Relaxed structures from a DFT study of Co(CH3NC(CH3)NCH2)(Me-amd) adsorbed on Co/Si-terminated CoSi(100)

They can include metastable forms and reference structures, such as a clean host or a free molecule. Learned potentials proposed many of the starting structures, and made any amorphous part.

A slab (C8Co65H17N4Si64), relaxed in rev-vdW-DF2 with the first 64 atoms held:
158
Lattice="12.4992 0 0 0 12.4992 0 0 0 25" pbc="T T F"
Co 0 2.219 6
Co 6.25 2.219 6
Co 3.125 5.344 6
Co 9.374 5.344 6
Co 0 8.469 6
Co 6.25 8.469 6
Co 3.125 11.594 6
Co 9.374 11.594 6
Si 0.983 0 6.055
Si 7.232 0 6.055
Si 4.107 3.125 6.055
Si 10.357 3.125 6.055
Si 0.983 6.25 6.055
Si 7.232 6.25 6.055
Si 4.107 9.374 6.055
Si 10.357 9.374 6.055
Si 4.687 0.58 6.874
Si 10.937 0.58 6.874
Co 2.468 1.562 6.929
Co 8.718 1.562 6.929
Si 1.562 3.704 6.874
Si 7.812 3.704 6.874
Co 5.593 4.687 6.929
Co 11.842 4.687 6.929
Si 4.687 6.829 6.874
Si 10.937 6.829 6.874
Co 2.468 7.812 6.929
Co 8.718 7.812 6.929
Si 1.562 9.954 6.874
Si 7.812 9.954 6.874
Co 5.593 10.937 6.929
Co 11.842 10.937 6.929
Co 4.687 2.468 8.21
Co 10.937 2.468 8.21
Co 1.562 5.593 8.21
Co 7.812 5.593 8.21
Co 4.687 8.718 8.21
Co 10.937 8.718 8.21
Co 1.562 11.842 8.21
Co 7.812 11.842 8.21
Si 0.58 1.562 8.264
Si 6.829 1.562 8.264
Si 3.704 4.687 8.264
Si 9.954 4.687 8.264
Si 0.58 7.812 8.264
Si 6.829 7.812 8.264
Si 3.704 10.937 8.264
Si 9.954 10.937 8.264
Co 5.344 0 9.139
Co 11.594 0 9.139
Si 3.125 0.983 9.084
Si 9.374 0.983 9.084
Co 2.219 3.125 9.139
Co 8.469 3.125 9.139
Si 0 4.107 9.084
Si 6.25 4.107 9.084
Co 5.344 6.25 9.139
Co 11.594 6.25 9.139
Si 3.125 7.232 9.084
Si 9.374 7.232 9.084
Co 2.219 9.374 9.139
Co 8.469 9.374 9.139
Si 0 10.357 9.084
Si 6.25 10.357 9.084
Co 0.021 2.231 10.43
Co 6.275 2.224 10.421
Co 3.145 5.342 10.428
Co 9.382 5.338 10.43
Co 0.003 8.466 10.428
Co 6.253 8.46 10.426
Co 3.134 11.595 10.419
Co 9.387 11.591 10.423
Si 0.985 0.009 10.492
Si 4.12 3.121 10.472
Si 10.367 3.128 10.508
Si 0.983 6.243 10.497
Si 7.225 6.238 10.501
Si 4.106 9.37 10.483
Si 10.351 9.377 10.492
Si 7.236 12.493 10.488
Si 4.695 0.558 11.295
Si 10.952 0.58 11.3
Co 8.756 1.524 11.301
Co 2.489 1.556 11.313
Si 1.585 3.683 11.331
Si 7.83 3.682 11.303
Co 5.621 4.651 11.341
Co 11.857 4.669 11.343
Si 4.696 6.804 11.338
Si 10.934 6.827 11.302
Co 2.467 7.797 11.303
Co 8.711 7.786 11.301
Si 7.807 9.942 11.301
Si 1.556 9.963 11.29
Co 5.604 10.906 11.304
Co 11.853 10.919 11.305
Co 4.751 2.457 12.569
Co 11.029 2.503 12.64
Co 1.582 5.566 12.606
Co 7.829 5.571 12.628
Co 4.706 8.74 12.596
Co 10.959 8.754 12.61
Co 1.613 11.884 12.61
Co 7.863 11.861 12.606
Si 6.87 1.561 12.807
Si 3.736 4.595 12.761
Si 9.972 4.676 12.846
Si 0.586 7.809 12.836
Si 0.647 1.57 12.851
Si 6.821 7.763 12.85
Si 3.739 10.934 12.86
Si 9.982 10.922 12.861
Co 8.51 3.046 13.384
Co 11.55 6.221 13.41
Si 9.416 7.204 13.434
Co 8.432 9.325 13.405
Co 2.175 9.386 13.399
Co 5.357 12.446 13.397
Co 11.6 12.463 13.395
Si 3.247 0.932 13.482
Si 9.497 0.939 13.458
Co 5.384 6.084 13.493
Si 3.122 7.324 13.469
Si 0.078 10.342 13.463
Si 6.331 10.31 13.469
Co 2.289 3.006 13.559
Si 6.37 3.986 13.634
Si 0.083 4.076 13.6
Co 3.329 5.587 14.743
H 11.176 5.762 15.326
C 1.599 3.079 15.425
N 5.877 3.779 15.441
N 0.496 4.03 15.432
N 5.153 6.002 15.409
H 6.617 1.827 15.495
H 5.021 8.091 15.633
H 1.2 2.097 15.723
C 0.692 5.297 15.897
C 6.015 2.493 16.125
H 2.409 3.376 16.111
C 5.337 4.813 16.086
N 1.896 5.811 16.085
C 11.927 6.082 16.101
H 12.064 7.168 16.057
H 1.702 7.94 16.146
C 5.453 7.234 16.164
H 6.548 7.368 16.207
H 5.032 2.018 16.279
C 1.958 7.087 16.805
H 6.527 2.605 17.092
H 11.433 5.818 17.052
H 5.065 7.215 17.194
H 2.978 7.257 17.166
C 5 4.7 17.548
H 1.286 7.097 17.678
H 4.543 3.726 17.762
H 4.293 5.475 17.855
H 5.909 4.784 18.169

A slab (C8Co65H17N4Si64), relaxed in rev-vdW-DF2 with the first 64 atoms held:
158
Lattice="12.4992 0 0 0 12.4992 0 0 0 25" pbc="T T F"
Co 0 2.219 6
Co 6.25 2.219 6
Co 3.125 5.344 6
Co 9.374 5.344 6
Co 0 8.469 6
Co 6.25 8.469 6
Co 3.125 11.594 6
Co 9.374 11.594 6
Si 0.983 0 6.055
Si 7.232 0 6.055
Si 4.107 3.125 6.055
Si 10.357 3.125 6.055
Si 0.983 6.25 6.055
Si 7.232 6.25 6.055
Si 4.107 9.374 6.055
Si 10.357 9.374 6.055
Si 4.687 0.58 6.874
Si 10.937 0.58 6.874
Co 2.468 1.562 6.929
Co 8.718 1.562 6.929
Si 1.562 3.704 6.874
Si 7.812 3.704 6.874
Co 5.593 4.687 6.929
Co 11.842 4.687 6.929
Si 4.687 6.829 6.874
Si 10.937 6.829 6.874
Co 2.468 7.812 6.929
Co 8.718 7.812 6.929
Si 1.562 9.954 6.874
Si 7.812 9.954 6.874
Co 5.593 10.937 6.929
Co 11.842 10.937 6.929
Co 4.687 2.468 8.21
Co 10.937 2.468 8.21
Co 1.562 5.593 8.21
Co 7.812 5.593 8.21
Co 4.687 8.718 8.21
Co 10.937 8.718 8.21
Co 1.562 11.842 8.21
Co 7.812 11.842 8.21
Si 0.58 1.562 8.264
Si 6.829 1.562 8.264
Si 3.704 4.687 8.264
Si 9.954 4.687 8.264
Si 0.58 7.812 8.264
Si 6.829 7.812 8.264
Si 3.704 10.937 8.264
Si 9.954 10.937 8.264
Co 5.344 0 9.139
Co 11.594 0 9.139
Si 3.125 0.983 9.084
Si 9.374 0.983 9.084
Co 2.219 3.125 9.139
Co 8.469 3.125 9.139
Si 0 4.107 9.084
Si 6.25 4.107 9.084
Co 5.344 6.25 9.139
Co 11.594 6.25 9.139
Si 3.125 7.232 9.084
Si 9.374 7.232 9.084
Co 2.219 9.374 9.139
Co 8.469 9.374 9.139
Si 0 10.357 9.084
Si 6.25 10.357 9.084
Co 0.025 2.223 10.417
Co 6.263 2.22 10.427
Co 3.132 5.343 10.429
Co 9.393 5.335 10.434
Co 0.007 8.46 10.425
Co 6.256 8.466 10.429
Co 3.135 11.585 10.422
Co 9.387 11.612 10.426
Si 7.234 0.014 10.496
Si 4.107 3.13 10.492
Si 10.372 3.124 10.475
Si 0.977 6.242 10.505
Si 7.237 6.252 10.503
Si 4.102 9.373 10.496
Si 10.356 9.372 10.48
Si 0.99 12.49 10.488
Si 4.691 0.567 11.297
Si 10.967 0.568 11.279
Co 2.497 1.521 11.303
Si 1.579 3.682 11.303
Si 7.816 3.701 11.315
Co 5.609 4.678 11.302
Co 11.88 4.652 11.336
Si 4.682 6.827 11.303
Si 10.945 6.804 11.341
Co 2.47 7.779 11.319
Co 8.717 7.799 11.313
Si 1.561 9.935 11.304
Si 7.804 9.97 11.288
Co 5.604 10.918 11.306
Co 11.856 10.905 11.3
Co 8.715 1.595 11.357
Co 4.742 2.492 12.608
Co 10.999 2.46 12.576
Co 7.851 5.538 12.638
Co 1.588 5.568 12.628
Co 4.718 8.743 12.614
Co 10.965 8.743 12.591
Co 1.609 11.854 12.606
Co 7.86 11.897 12.617
Si 10.005 4.58 12.743
Si 0.622 1.565 12.826
Si 6.852 1.56 12.824
Si 6.848 7.817 12.848
Si 9.998 10.927 12.848
Si 3.727 4.691 12.861
Si 0.581 7.761 12.86
Si 3.73 10.917 12.857
Si 9.513 0.907 13.411
Co 2.258 3.051 13.381
Co 5.323 6.225 13.416
Co 2.189 9.317 13.407
Co 8.424 9.409 13.396
Co 11.61 12.449 13.385
Co 5.334 12.462 13.404
Si 3.229 0.933 13.47
Si 6.259 4.099 13.452
Co 11.643 6.096 13.486
Si 3.198 7.195 13.481
Si 9.377 7.366 13.489
Si 0.084 10.309 13.47
Si 6.325 10.35 13.472
Si 0.124 4.002 13.649
Co 8.44 3.028 13.708
Co 9.573 5.598 14.689
N 11.367 6.025 15.404
H 0.367 1.863 15.521
C 8.257 2.057 15.497
N 12.129 3.816 15.452
H 11.301 8.116 15.533
H 7.226 1.73 15.7
N 8.625 3.37 15.663
H 9.009 1.308 15.789
N 8.198 5.545 16.044
H 6.486 6.794 16.003
C 11.559 4.844 16.086
C 12.275 2.541 16.15
C 11.483 7.264 16.199
H 11.292 2.073 16.329
C 7.837 4.306 16.283
H 8.021 7.595 16.395
H 5.855 3.533 16.469
C 7.44 6.677 16.552
H 0.005 7.35 16.608
H 10.756 7.31 17.025
H 0.301 2.665 17.11
C 6.673 3.884 17.125
C 11.2 4.73 17.54
H 7.217 6.579 17.628
H 10.738 3.756 17.742
H 6.278 4.706 17.732
H 6.948 3.047 17.782
H 10.489 5.509 17.833
H 12.099 4.819 18.173

A slab (C8Co65H17N4Si64), relaxed in rev-vdW-DF2 with the first 64 atoms held:
158
Lattice="12.4992 0 0 0 12.4992 0 0 0 25" pbc="T T F"
Co 0 2.219 6
Co 6.25 2.219 6
Co 3.125 5.344 6
Co 9.374 5.344 6
Co 0 8.469 6
Co 6.25 8.469 6
Co 3.125 11.594 6
Co 9.374 11.594 6
Si 0.983 0 6.055
Si 7.232 0 6.055
Si 4.107 3.125 6.055
Si 10.357 3.125 6.055
Si 0.983 6.25 6.055
Si 7.232 6.25 6.055
Si 4.107 9.374 6.055
Si 10.357 9.374 6.055
Si 4.687 0.58 6.874
Si 10.937 0.58 6.874
Co 2.468 1.562 6.929
Co 8.718 1.562 6.929
Si 1.562 3.704 6.874
Si 7.812 3.704 6.874
Co 5.593 4.687 6.929
Co 11.842 4.687 6.929
Si 4.687 6.829 6.874
Si 10.937 6.829 6.874
Co 2.468 7.812 6.929
Co 8.718 7.812 6.929
Si 1.562 9.954 6.874
Si 7.812 9.954 6.874
Co 5.593 10.937 6.929
Co 11.842 10.937 6.929
Co 4.687 2.468 8.21
Co 10.937 2.468 8.21
Co 1.562 5.593 8.21
Co 7.812 5.593 8.21
Co 4.687 8.718 8.21
Co 10.937 8.718 8.21
Co 1.562 11.842 8.21
Co 7.812 11.842 8.21
Si 0.58 1.562 8.264
Si 6.829 1.562 8.264
Si 3.704 4.687 8.264
Si 9.954 4.687 8.264
Si 0.58 7.812 8.264
Si 6.829 7.812 8.264
Si 3.704 10.937 8.264
Si 9.954 10.937 8.264
Co 5.344 0 9.139
Co 11.594 0 9.139
Si 3.125 0.983 9.084
Si 9.374 0.983 9.084
Co 2.219 3.125 9.139
Co 8.469 3.125 9.139
Si 0 4.107 9.084
Si 6.25 4.107 9.084
Co 5.344 6.25 9.139
Co 11.594 6.25 9.139
Si 3.125 7.232 9.084
Si 9.374 7.232 9.084
Co 2.219 9.374 9.139
Co 8.469 9.374 9.139
Si 0 10.357 9.084
Si 6.25 10.357 9.084
Co 0.011 2.216 10.42
Co 6.268 2.22 10.423
Co 3.141 5.337 10.431
Co 9.38 5.341 10.429
Co 0.006 8.465 10.428
Co 6.256 8.461 10.426
Co 3.137 11.607 10.423
Co 9.383 11.587 10.422
Si 0.989 0.003 10.486
Si 4.121 3.122 10.472
Si 10.358 3.131 10.499
Si 0.983 6.249 10.509
Si 7.225 6.242 10.502
Si 4.106 9.374 10.482
Si 10.351 9.374 10.498
Si 7.236 12.492 10.49
Si 4.701 0.567 11.295
Si 10.938 0.571 11.294
Co 8.754 1.524 11.305
Si 1.561 3.698 11.307
Si 7.826 3.683 11.3
Co 5.623 4.652 11.338
Co 11.856 4.673 11.305
Si 4.692 6.807 11.336
Si 10.93 6.828 11.298
Co 2.464 7.799 11.311
Co 8.719 7.781 11.316
Si 7.809 9.938 11.305
Si 1.553 9.966 11.291
Co 5.606 10.909 11.302
Co 11.854 10.918 11.305
Co 2.474 1.587 11.351
Co 4.724 2.466 12.591
Co 11.01 2.511 12.633
Co 1.586 5.524 12.637
Co 7.828 5.57 12.625
Co 4.714 8.745 12.591
Co 10.97 8.742 12.616
Co 1.615 11.894 12.614
Co 7.859 11.857 12.607
Si 0.602 1.547 12.734
Si 3.75 4.587 12.743
Si 6.861 1.566 12.815
Si 3.746 10.933 12.849
Si 9.965 4.699 12.875
Si 0.6 7.813 12.87
Si 6.829 7.763 12.851
Si 9.983 10.919 12.859
Co 8.502 3.049 13.379
Co 11.566 6.227 13.405
Co 8.436 9.319 13.409
Co 2.175 9.406 13.399
Co 5.353 12.453 13.398
Co 11.583 12.469 13.399
Si 3.248 0.92 13.476
Si 9.485 0.935 13.465
Si 12.458 4.103 13.535
Co 5.388 6.096 13.485
Si 9.444 7.196 13.476
Si 3.123 7.363 13.475
Si 6.332 10.316 13.474
Si 0.076 10.356 13.474
Si 6.374 3.997 13.636
Co 2.195 3.065 13.686
Co 3.334 5.589 14.689
N 0.975 3.578 15.108
H 0.762 1.451 15.288
C 1.464 2.289 15.388
N 5.887 3.798 15.445
N 5.135 6.012 15.401
H 6.676 1.867 15.521
H 5.038 8.103 15.574
N 1.943 5.531 15.982
C 6.038 2.518 16.134
C 1.054 4.592 16.092
C 5.318 4.824 16.078
C 5.37 7.246 16.173
H 5.065 2.012 16.258
H 2.126 2.235 16.263
H 6.452 7.355 16.362
H 0.873 7.24 16.613
H 2.639 7.376 16.711
H 11.715 5.353 16.89
C 1.798 6.695 16.868
H 6.518 2.642 17.116
H 11.931 3.598 17.073
C 12.453 4.561 17.111
H 4.841 7.262 17.14
C 4.955 4.701 17.533
H 4.456 3.741 17.723
H 4.282 5.504 17.848
H 1.755 6.402 17.93
H 0.329 4.731 18.131
H 5.856 4.735 18.169

A slab (C8Co65H17N4Si64, net moment 0.3 μB), relaxed in rev-vdW-DF2 with the first 64 atoms held:
158
Lattice="12.4992 0 0 0 12.4992 0 0 0 25" pbc="T T F"
Co 0 2.219 6
Co 6.25 2.219 6
Co 3.125 5.344 6
Co 9.374 5.344 6
Co 0 8.469 6
Co 6.25 8.469 6
Co 3.125 11.594 6
Co 9.374 11.594 6
Si 0.983 0 6.055
Si 7.232 0 6.055
Si 4.107 3.125 6.055
Si 10.357 3.125 6.055
Si 0.983 6.25 6.055
Si 7.232 6.25 6.055
Si 4.107 9.374 6.055
Si 10.357 9.374 6.055
Si 4.687 0.58 6.874
Si 10.937 0.58 6.874
Co 2.468 1.562 6.929
Co 8.718 1.562 6.929
Si 1.562 3.704 6.874
Si 7.812 3.704 6.874
Co 5.593 4.687 6.929
Co 11.842 4.687 6.929
Si 4.687 6.829 6.874
Si 10.937 6.829 6.874
Co 2.468 7.812 6.929
Co 8.718 7.812 6.929
Si 1.562 9.954 6.874
Si 7.812 9.954 6.874
Co 5.593 10.937 6.929
Co 11.842 10.937 6.929
Co 4.687 2.468 8.21
Co 10.937 2.468 8.21
Co 1.562 5.593 8.21
Co 7.812 5.593 8.21
Co 4.687 8.718 8.21
Co 10.937 8.718 8.21
Co 1.562 11.842 8.21
Co 7.812 11.842 8.21
Si 0.58 1.562 8.264
Si 6.829 1.562 8.264
Si 3.704 4.687 8.264
Si 9.954 4.687 8.264
Si 0.58 7.812 8.264
Si 6.829 7.812 8.264
Si 3.704 10.937 8.264
Si 9.954 10.937 8.264
Co 5.344 0 9.139
Co 11.594 0 9.139
Si 3.125 0.983 9.084
Si 9.374 0.983 9.084
Co 2.219 3.125 9.139
Co 8.469 3.125 9.139
Si 0 4.107 9.084
Si 6.25 4.107 9.084
Co 5.344 6.25 9.139
Co 11.594 6.25 9.139
Si 3.125 7.232 9.084
Si 9.374 7.232 9.084
Co 2.219 9.374 9.139
Co 8.469 9.374 9.139
Si 0 10.357 9.084
Si 6.25 10.357 9.084
Co 0.022 2.226 10.426
Co 6.272 2.223 10.415
Co 3.144 5.338 10.434
Co 9.386 5.338 10.425
Co 0.007 8.469 10.426
Co 6.256 8.459 10.429
Co 3.137 11.602 10.424
Co 9.387 11.59 10.423
Si 0.986 0.014 10.495
Si 4.117 3.119 10.473
Si 10.368 3.124 10.496
Si 0.98 6.239 10.502
Si 7.23 6.251 10.487
Si 4.108 9.37 10.483
Si 10.353 9.378 10.492
Si 7.238 12.493 10.491
Si 4.708 0.561 11.291
Si 10.947 0.577 11.3
Co 8.745 1.528 11.304
Co 2.478 1.578 11.341
Si 1.577 3.697 11.332
Si 7.83 3.683 11.298
Co 5.606 4.664 11.332
Co 11.863 4.656 11.334
Si 4.703 6.8 11.348
Si 10.934 6.827 11.289
Co 2.468 7.796 11.299
Co 8.721 7.787 11.308
Si 7.812 9.937 11.303
Si 1.558 9.966 11.289
Co 5.607 10.904 11.305
Co 11.855 10.921 11.305
Co 4.755 2.455 12.578
Co 11.011 2.494 12.614
Co 1.55 5.563 12.624
Co 7.846 5.597 12.592
Co 4.712 8.728 12.598
Co 10.969 8.755 12.606
Co 1.609 11.887 12.615
Co 7.862 11.854 12.61
Si 6.88 1.533 12.846
Si 0.623 1.578 12.849
Si 3.744 4.599 12.772
Si 9.983 4.679 12.813
Si 0.594 7.815 12.836
Si 6.831 7.756 12.878
Si 3.743 10.922 12.853
Si 9.983 10.924 12.857
Si 3.244 0.909 13.446
Co 8.489 3.059 13.398
Co 11.563 6.233 13.369
Si 3.128 7.306 13.447
Co 8.444 9.318 13.406
Co 2.183 9.382 13.392
Co 5.358 12.437 13.395
Co 11.594 12.462 13.402
Si 9.489 0.947 13.466
Si 6.381 4.011 13.471
Si 9.454 7.198 13.461
Si 0.081 10.341 13.464
Si 6.336 10.298 13.468
Co 2.254 3.027 13.597
Co 5.411 6.086 13.574
Si 0.09 4.083 13.656
Co 3.162 5.564 14.707
H 10.393 4.354 15.427
N 2.11 3.071 15.51
N 12.402 3.777 15.461
C 5.637 6.433 15.58
H 4.17 2.722 15.67
H 5.84 7.503 15.749
H 6.491 5.804 15.862
H 1.099 8.003 16.026
N 4.42 5.943 16.096
H 0.175 6.487 16.109
H 3.613 8.881 16.147
C 0.986 3.356 16.156
C 11.134 4.005 16.156
C 3.283 2.702 16.311
N 2.225 6.206 16.365
C 3.427 6.776 16.529
C 1.036 7.021 16.537
H 10.747 3.074 16.601
H 3.178 1.679 16.718
H 11.224 4.776 16.938
C 3.664 8.179 16.999
H 3.45 3.414 17.134
H 4.66 8.274 17.451
H 0.832 7.2 17.609
C 0.931 3.252 17.654
H 2.901 8.482 17.728
H 1.435 2.341 18.001
H 12.407 3.248 18.037
H 1.464 4.115 18.088

A slab (C8Co65H17N4Si64), relaxed in rev-vdW-DF2 with the first 64 atoms held:
158
Lattice="12.4992 0 0 0 12.4992 0 0 0 25" pbc="T T F"
Co 0 2.219 6
Co 6.25 2.219 6
Co 3.125 5.344 6
Co 9.374 5.344 6
Co 0 8.469 6
Co 6.25 8.469 6
Co 3.125 11.594 6
Co 9.374 11.594 6
Si 0.983 0 6.055
Si 7.232 0 6.055
Si 4.107 3.125 6.055
Si 10.357 3.125 6.055
Si 0.983 6.25 6.055
Si 7.232 6.25 6.055
Si 4.107 9.374 6.055
Si 10.357 9.374 6.055
Si 4.687 0.58 6.874
Si 10.937 0.58 6.874
Co 2.468 1.562 6.929
Co 8.718 1.562 6.929
Si 1.562 3.704 6.874
Si 7.812 3.704 6.874
Co 5.593 4.687 6.929
Co 11.842 4.687 6.929
Si 4.687 6.829 6.874
Si 10.937 6.829 6.874
Co 2.468 7.812 6.929
Co 8.718 7.812 6.929
Si 1.562 9.954 6.874
Si 7.812 9.954 6.874
Co 5.593 10.937 6.929
Co 11.842 10.937 6.929
Co 4.687 2.468 8.21
Co 10.937 2.468 8.21
Co 1.562 5.593 8.21
Co 7.812 5.593 8.21
Co 4.687 8.718 8.21
Co 10.937 8.718 8.21
Co 1.562 11.842 8.21
Co 7.812 11.842 8.21
Si 0.58 1.562 8.264
Si 6.829 1.562 8.264
Si 3.704 4.687 8.264
Si 9.954 4.687 8.264
Si 0.58 7.812 8.264
Si 6.829 7.812 8.264
Si 3.704 10.937 8.264
Si 9.954 10.937 8.264
Co 5.344 0 9.139
Co 11.594 0 9.139
Si 3.125 0.983 9.084
Si 9.374 0.983 9.084
Co 2.219 3.125 9.139
Co 8.469 3.125 9.139
Si 0 4.107 9.084
Si 6.25 4.107 9.084
Co 5.344 6.25 9.139
Co 11.594 6.25 9.139
Si 3.125 7.232 9.084
Si 9.374 7.232 9.084
Co 2.219 9.374 9.139
Co 8.469 9.374 9.139
Si 0 10.357 9.084
Si 6.25 10.357 9.084
Co 0.02 2.232 10.428
Co 6.281 2.216 10.417
Co 3.147 5.335 10.416
Co 9.384 5.338 10.424
Co 0.003 8.47 10.427
Co 6.247 8.459 10.428
Co 3.128 11.601 10.425
Co 9.388 11.594 10.425
Si 0.983 0.014 10.508
Si 4.129 3.102 10.453
Si 10.37 3.129 10.509
Si 7.23 6.24 10.499
Si 0.982 6.255 10.477
Si 4.1 9.365 10.497
Si 10.35 9.379 10.484
Si 7.236 12.49 10.49
Si 4.692 0.544 11.301
Si 10.96 0.585 11.304
Co 8.761 1.522 11.304
Si 1.571 3.684 11.317
Si 7.837 3.681 11.3
Co 5.652 4.646 11.32
Co 11.848 4.692 11.347
Si 4.695 6.805 11.338
Si 10.935 6.824 11.321
Co 2.467 7.794 11.306
Co 8.703 7.787 11.301
Si 7.803 9.941 11.301
Si 1.557 9.958 11.301
Co 5.596 10.899 11.312
Co 11.85 10.922 11.307
Co 2.475 1.569 11.354
Co 4.753 2.44 12.551
Co 11.034 2.507 12.646
Si 3.764 4.576 12.612
Co 1.586 5.581 12.564
Co 7.842 5.575 12.634
Co 4.679 8.714 12.62
Co 10.943 8.757 12.594
Co 1.609 11.875 12.629
Co 7.858 11.857 12.608
Si 6.869 1.557 12.805
Si 9.98 4.679 12.847
Si 0.56 7.786 12.806
Si 0.666 1.587 12.938
Si 6.806 7.761 12.869
Si 3.726 10.914 12.875
Si 9.98 10.923 12.865
Co 8.514 3.048 13.378
Si 9.404 7.21 13.43
Co 2.158 9.348 13.416
Co 8.425 9.325 13.408
Co 5.346 12.441 13.406
Co 11.604 12.467 13.4
Si 3.237 0.95 13.506
Si 9.5 0.937 13.457
Co 5.358 6.088 13.49
Co 11.534 6.206 13.535
Si 3.071 7.243 13.516
Si 0.067 10.328 13.462
Si 6.319 10.303 13.473
Co 2.314 3.092 13.559
Si 6.384 3.995 13.64
Si 0.085 4.107 13.556
Co 3.34 5.28 14.629
N 0.429 4.185 15.32
C 1.841 3.751 15.389
N 5.862 3.757 15.416
N 5.024 5.95 15.399
H 6.76 1.878 15.52
N 11.798 6.19 15.475
H 4.881 8.03 15.595
H 11.119 8.158 15.689
H 2.414 4.617 15.931
C 5.17 4.736 16.034
H 5.086 1.903 16.121
C 6.033 2.472 16.088
H 2.005 2.917 16.094
C 0.002 5.245 16.062
C 5.043 7.16 16.242
C 11.224 7.252 16.299
H 10.216 6.968 16.652
H 6.033 7.256 16.721
H 4.263 7.16 17.019
H 6.424 2.598 17.109
H 11.847 7.493 17.172
C 4.784 4.568 17.48
C 0.377 5.277 17.52
H 4.342 3.577 17.652
H 0.922 4.365 17.791
H 4.059 5.325 17.793
H 1.004 6.151 17.76
H 5.672 4.652 18.131
H 11.974 5.337 18.148
